Relaxed surfaces of BeZnGe2As4 (Pc)

Miller indices refer to the conventional cell with roughly a = 7.8 Å, b = 6.8 Å, c = 12.8 Å, beta = 90.0°. A slab's termination, or an adsorbate's site, needn't be the most stable one. Unless it was free, the lattice is the bulk crystal's, which may come from another functional.

A (100) slab (32 As, 8 Be, 16 Ge and 8 Zn atoms), relaxed in r2SCAN with the first 32 atoms held:
64
Lattice="6.7518 0 0 0 12.8168 0 0 0 27.6955" pbc="T T F"
Be 2.229 -0.001 10.877
As 2.261 2.297 10.876
Ge 0.005 3.211 10.864
As 6.644 5.642 10.861
Be 4.523 6.408 10.877
As 4.491 8.705 10.876
Ge 6.747 9.62 10.864
As 0.108 12.051 10.861
As 3.415 5.642 12.721
As 3.337 12.05 12.721
Zn 3.39 3.209 12.829
Ge 1.09 6.391 12.827
Zn 3.361 9.617 12.829
Ge 5.662 12.8 12.827
As 5.705 2.428 12.922
As 1.047 8.836 12.922
As 2.141 2.46 14.774
Be 0.004 3.2 14.775
As 0.018 5.451 14.785
Ge 4.518 6.402 14.775
As 4.611 8.869 14.774
Be 6.748 9.609 14.775
As 6.734 11.859 14.785
Ge 2.234 12.811 14.775
As 5.672 2.434 16.618
As 1.08 8.842 16.618
Zn 5.625 0.002 16.719
Ge 3.376 3.214 16.724
Zn 1.127 6.41 16.719
Ge 3.376 9.622 16.724
As 3.424 5.649 16.834
As 3.327 12.057 16.834
As 0.134 5.556 6.56
As 6.618 11.964 6.56
As 2.131 2.441 6.922
As 4.621 8.849 6.922
Be 0.19 3.528 7.394
Be 6.562 9.936 7.394
Ge 1.759 0.14 7.48
Ge 4.993 6.549 7.48
As 5.666 2.424 8.817
Zn 1.03 6.366 8.762
As 1.086 8.833 8.817
Zn 5.722 12.774 8.762
Ge 3.361 3.201 8.893
Ge 3.391 9.61 8.893
As 3.376 5.647 9.04
As 3.376 12.055 9.04
As 2.268 2.294 18.699
Ge 0.012 3.189 18.671
As 6.612 5.625 18.696
Be 4.466 6.402 18.749
As 4.484 8.702 18.699
Ge 6.74 9.597 18.671
As 0.14 12.033 18.696
Be 2.286 12.811 18.749
Ge 5.259 0.178 20.145
Ge 1.493 6.586 20.145
Zn 3.615 3.54 20.258
Zn 3.136 9.948 20.258
As 5.748 2.419 20.736
As 1.004 8.827 20.736
As 3.586 5.847 20.826
As 3.166 12.255 20.826

A (010) slab (32 As, 8 Be, 16 Ge and 8 Zn atoms), relaxed in r2SCAN:
64
Lattice="7.8038 0 0 -0.0009 12.8168 0 0 0 27.4443" pbc="T T F"
As 5.752 6.818 6.664
As 1.947 7.164 6.673
Ge 2.858 9.228 7.235
Zn 5.404 9.029 7.43
Be 3.907 6.61 7.976
Ge 7.761 6.582 7.983
As 3.061 4.434 8.314
As 0.763 4.269 8.527
Ge 5.839 0.207 8.775
As 1.848 10.305 9.198
As 5.938 10.506 9.245
Zn 1.973 12.676 9.635
As 3.858 7.201 10.22
As 7.727 0.925 10.267
As 0.016 7.391 10.325
Be 7.757 9.64 10.294
As 4.025 0.777 10.41
Be 0.043 3.149 10.396
Ge 3.774 3.194 10.366
Ge 3.928 9.662 10.38
As 5.919 3.995 11.281
Ge 5.854 6.444 11.38
Zn 1.919 6.415 11.472
As 1.8 3.977 11.574
As 7.745 10.375 12.438
Be 3.892 0.044 12.567
Ge 7.781 0.031 12.554
As 3.909 10.558 12.634
Zn 5.854 3.217 13.641
Ge 1.912 9.595 13.613
As 2.041 0.762 13.683
As 5.739 0.778 13.706
As 5.738 7.186 13.739
Ge 1.912 3.186 13.832
As 2.041 7.17 13.761
Zn 5.854 9.626 13.804
As 3.909 4.15 14.81
Ge 7.781 6.439 14.891
Be 3.892 6.453 14.878
As 7.745 3.966 15.007
As 1.8 10.386 15.871
Zn 1.92 0.006 15.972
Ge 5.855 0.036 16.065
As 5.918 10.404 16.164
As 4.024 7.185 17.034
Be 0.042 9.557 17.048
As 0.017 0.982 17.12
Ge 3.928 3.254 17.064
Ge 3.774 9.602 17.078
As 3.858 0.793 17.224
Be 7.757 3.232 17.15
As 7.726 7.333 17.177
Zn 1.974 6.267 17.809
As 1.848 3.897 18.246
As 5.938 4.098 18.2
Ge 5.839 6.615 18.669
As 0.763 10.678 18.918
As 3.061 10.842 19.131
Be 3.908 0.201 19.469
Ge 7.761 0.174 19.462
Zn 5.404 2.621 20.014
Ge 2.859 2.82 20.209
As 5.752 0.41 20.78
As 1.948 0.755 20.772

A (100) slab (32 As, 8 Be, 16 Ge and 8 Zn atoms), relaxed in r2SCAN with the first 32 atoms held:
64
Lattice="6.7518 0 0 0 12.8168 0 0 0 27.7031" pbc="T T F"
As 5.672 2.434 10.867
As 1.08 8.842 10.867
Zn 5.625 0.001 10.968
Ge 3.376 3.213 10.973
Zn 1.127 6.41 10.968
Ge 3.376 9.622 10.973
As 3.424 5.648 11.083
As 3.327 12.057 11.083
Be 2.229 -0.001 12.929
As 2.261 2.297 12.929
Ge 0.005 3.211 12.916
As 6.644 5.642 12.913
Be 4.523 6.408 12.929
As 4.491 8.705 12.929
Ge 6.747 9.62 12.916
As 0.108 12.051 12.913
As 3.415 5.642 14.774
As 3.337 12.05 14.774
Zn 3.39 3.209 14.882
Ge 1.09 6.391 14.88
Zn 3.361 9.617 14.882
Ge 5.662 12.8 14.88
As 5.705 2.428 14.974
As 1.047 8.836 14.974
As 2.141 2.46 16.827
Be 0.004 3.2 16.828
As 0.018 5.451 16.838
Ge 4.518 6.402 16.828
As 4.611 8.869 16.827
Be 6.748 9.609 16.828
As 6.734 11.859 16.838
Ge 2.234 12.811 16.828
As 3.52 5.768 6.888
As 3.231 12.177 6.888
As 5.85 2.444 7.011
As 0.902 8.853 7.011
Zn 3.681 3.395 7.426
Zn 3.071 9.803 7.426
Ge 5.355 0.26 7.547
Ge 1.397 6.669 7.547
Ge 2.229 0.005 9.023
As 2.122 2.466 9.01
Be 6.731 3.14 8.98
As 0.002 5.408 9.004
Ge 4.522 6.414 9.023
As 4.63 8.874 9.01
Be 0.021 9.549 8.98
As 6.75 11.816 9.004
As 5.653 2.39 18.681
As 1.098 8.798 18.681
Ge 3.357 3.202 18.811
Ge 3.395 9.61 18.811
As 3.417 5.661 18.889
Zn 1.04 6.332 18.912
As 3.335 12.07 18.889
Zn 5.711 12.74 18.912
Be 1.787 0.176 20.209
Be 4.965 6.585 20.209
Ge 0.219 3.559 20.316
Ge 6.533 9.967 20.316
As 2.23 2.317 20.8
As 4.522 8.725 20.8
As 0.022 5.725 21.125
As 6.73 12.133 21.125

A (110) slab (32 As, 8 Be, 16 Ge and 8 Zn atoms), relaxed in r2SCAN with the first 28 atoms held:
64
Lattice="10.3192 0 0 -0.0006 12.8168 0 0 0 23.7271" pbc="T T F"
As 3.796 0.76 9.989
Ge 3.681 3.195 9.953
Ge 3.681 9.604 9.953
As 3.732 7.169 10.062
Be 5.911 0.001 10.366
As 5.889 10.52 10.389
As 8.231 3.981 10.81
Ge 8.131 6.426 10.781
As 0.017 0.958 11.224
Be 0.001 3.209 11.228
Be 10.315 9.617 11.234
As 10.313 7.366 11.251
As 2.098 10.383 11.62
Zn 2.206 -0.001 11.651
As 4.43 4.112 12.076
Be 4.41 6.409 12.101
As 6.581 0.767 12.411
Zn 6.647 3.2 12.5
As 6.53 7.175 12.469
Zn 6.627 9.609 12.522
As 8.916 10.357 12.849
Ge 8.856 0.007 12.921
As 0.686 3.975 13.254
Zn 0.731 6.407 13.355
As 3.01 7.175 13.694
Ge 2.945 3.197 13.774
Ge 2.938 9.605 13.781
As 2.869 0.766 13.857
As 8.654 4.096 6.819
As 0.543 0.662 7.22
As 0.928 6.918 7.172
Be 9.23 6.101 7.491
Zn 0.271 3.035 7.716
As 3.037 10.387 7.729
Zn 0.883 9.217 7.765
As 5.038 3.797 8.03
Ge 2.482 12.611 8.281
As 7.465 7.12 8.473
As 7.144 0.715 8.566
Ge 7.34 3.172 8.627
Zn 5.28 6.077 8.617
Ge 9.397 0.076 9.132
Ge 7.495 9.448 9.052
As 9.624 10.426 9.178
Ge 1.439 6.432 9.467
As 1.408 3.961 9.656
Ge 5.171 0.058 14.343
As 5.167 10.403 14.305
Ge 7.541 6.479 14.637
Ge 9.492 2.989 14.756
As 7.369 3.993 14.799
Be 1.324 12.527 14.99
Ge 9.59 9.596 15.1
As 9.625 0.645 15.202
As 9.759 7.155 15.284
Ge 4.258 6.25 15.456
As 1.535 10.417 15.604
Be 5.75 2.936 15.867
As 3.768 3.997 15.935
Be 6.309 9.394 15.915
Zn 7.655 12.487 16.364
As 5.614 0.875 16.546
As 6.122 7.249 16.514
As 8.096 10.227 16.878

A (230) slab (96 As, 24 Be, 48 Ge and 24 Zn atoms), relaxed in r2SCAN with the first 96 atoms held:
192
Lattice="12.8168 0 0 0.0016 27.0267 0 0 0 25.8332" pbc="T T F"
As 3.981 2.13 10.95
Ge 6.426 2.233 10.94
As 7.176 13.472 10.869
As 3.976 15.838 10.876
As 10.358 17.966 10.873
As 0.768 20.342 10.884
Be 3.209 0 10.965
As 7.366 0.002 10.989
Be 9.617 0.004 10.972
Be 0.001 4.492 10.952
As 10.521 4.509 10.979
As 0.761 6.64 10.981
Ge 3.196 6.761 10.968
Ge 9.604 6.76 10.967
Ge 6.416 9.019 10.983
Ge 0.018 11.278 11.001
Ge 3.198 13.521 10.96
Ge 9.606 13.526 10.968
Zn 6.408 15.774 10.967
Ge 0.008 18.011 10.955
Zn 3.201 20.26 10.959
Zn 9.61 20.275 10.984
As 7.176 20.381 10.951
As 4.113 22.517 10.961
Be 6.411 22.532 10.989
Zn 0 24.781 10.964
As 10.385 24.892 10.954
As 0.959 27.011 10.958
As 7.169 6.689 11.065
As 3.949 9.067 11.063
As 10.39 11.218 11.085
As 0.767 13.58 11.056
As 10.357 1.072 12.822
As 0.767 3.448 12.833
As 7.176 23.606 12.819
As 3.976 25.971 12.825
Ge 0.007 1.118 12.904
Zn 3.2 3.367 12.908
Zn 9.609 3.381 12.934
As 7.175 3.487 12.901
As 4.112 5.623 12.911
Be 6.41 5.639 12.939
Zn -0.001 7.888 12.914
As 10.384 7.999 12.904
As 0.958 10.118 12.908
Be 3.209 10.133 12.915
As 7.367 10.136 12.938
Be 9.618 10.137 12.922
As 3.982 12.264 12.899
Ge 6.426 12.367 12.889
Be 0.002 14.626 12.901
As 10.521 14.642 12.928
As 0.761 16.774 12.93
Ge 3.196 16.894 12.918
Ge 9.605 16.894 12.917
Ge 6.416 19.152 12.933
Ge 3.199 23.654 12.909
Ge 9.607 23.659 12.918
Zn 6.409 25.907 12.916
As 7.169 16.822 13.015
As 3.95 19.2 13.013
Ge 0.019 21.411 12.951
As 10.391 21.351 13.035
As 0.768 23.713 13.005
As 7.175 6.712 14.768
As 3.975 9.078 14.775
As 10.357 11.206 14.772
As 0.768 13.582 14.783
As 3.982 22.397 14.849
Ge 6.427 22.5 14.839
Ge 3.195 0.001 14.867
Ge 9.604 0 14.866
Ge 6.415 2.259 14.882
Ge 0.017 4.518 14.9
Ge 3.197 6.761 14.859
Ge 9.606 6.766 14.867
Zn 6.408 9.014 14.866
Ge 0.007 11.251 14.854
Zn 3.201 13.5 14.858
Zn 9.609 13.515 14.883
As 7.176 13.621 14.85
As 4.113 15.757 14.86
Be 6.41 15.772 14.888
Zn 0 18.021 14.863
As 10.384 18.132 14.853
As 0.959 20.251 14.858
Be 3.21 20.267 14.864
As 7.367 20.269 14.888
Be 9.618 20.271 14.871
Be 0.002 24.759 14.851
As 10.522 24.776 14.878
As 0.762 26.907 14.88
As 3.948 2.307 14.963
As 10.39 4.458 14.984
As 0.767 6.82 14.955
As 7.17 26.956 14.964
As 6.946 26.906 6.798
As 0.658 0.209 6.911
As 4.11 2.503 6.928
As 7.178 20.016 6.864
As 0.724 20.504 6.938
As 3.938 22.575 6.903
As 10.413 24.744 6.966
As 10.391 17.891 7.193
Zn 3.038 0.431 7.392
Ge 9.473 20.071 7.423
Zn 9.24 26.858 7.402
Be 6.105 1.798 7.49
Zn 6.242 22.127 7.523
Ge 12.62 18.444 7.642
Ge 3.017 20.5 7.599
Ge 12.651 25.126 7.614
As 7.118 3.334 8.808
As 3.792 5.79 8.82
As 6.895 10.017 8.838
As 0.676 10.31 8.83
As 10.083 14.516 8.791
As 0.72 3.618 8.938
As 10.359 7.836 8.906
As 4.095 12.636 8.908
As 7.303 16.678 8.862
Ge 6.428 25.983 8.95
Ge 3.18 3.412 8.973
As 0.899 16.792 8.956
As 4.099 18.941 8.982
Ge 6.628 18.925 9.046
Be 12.813 21.383 8.995
As 10.549 21.452 9.045
As 0.821 23.495 9.041
Ge 3.262 23.677 9.004
Ge 9.585 23.691 8.997
As 10.446 1.074 9.1
Ge 0.099 1.295 9.08
As 7.164 23.625 9.141
As 3.958 25.983 9.077
Be 9.514 16.7 9.185
Ge 9.441 3.179 9.381
Zn 6.069 5.456 9.351
Zn 9.212 9.988 9.378
Zn 3.044 10.544 9.367
Zn 12.333 14.765 9.36
Be 3.002 17.113 9.394
Ge 12.601 8.208 9.506
Be 6.135 11.992 9.52
Ge 6.247 5.206 16.316
Zn 12.572 1.544 16.394
Be 9.414 3.03 16.359
Be 2.931 3.613 16.385
Be 12.518 8.111 16.357
Be 5.969 25.753 16.396
Ge 2.986 10.28 16.527
Zn 9.414 23.476 16.508
As 7.226 16.886 16.721
As 3.995 19.192 16.717
As 10.466 21.372 16.687
Ge 0.16 21.612 16.735
Zn 3.011 23.827 16.665
Ge 9.602 10.117 16.847
Ge 6.492 12.229 16.78
Ge 3.193 16.886 16.82
Ge 9.67 16.865 16.821
As 10.272 1.079 16.899
As 3.982 5.567 16.852
As 10.413 7.794 16.929
As 0.644 10.055 16.94
As 0.769 16.92 16.888
Zn 6.435 19.195 16.889
As 7.104 23.839 16.86
As 0.589 23.933 16.908
As 7.274 3.174 16.999
As 0.833 3.604 16.971
As 7.159 9.927 17.012
As 4.005 12.351 16.969
Ge 0.069 14.567 16.962
As 10.415 14.569 16.973
As 3.926 26.075 16.967
Ge 6.278 15.307 18.211
Be 12.631 18.398 18.201
Be 9.389 13.179 18.335
Be 2.956 13.721 18.332
Ge 9.487 20.001 18.31
Ge 6.15 22.122 18.251
Ge 2.927 20.46 18.435
Zn 12.502 11.762 18.465
As 4.017 15.663 18.764
As 3.917 22.563 18.845
As 10.241 11.241 18.886
As 7.238 13.268 18.911
As 10.523 17.941 18.874
As 0.591 20.39 18.858
As 0.9 13.728 19.037
As 7.23 20.177 19.106
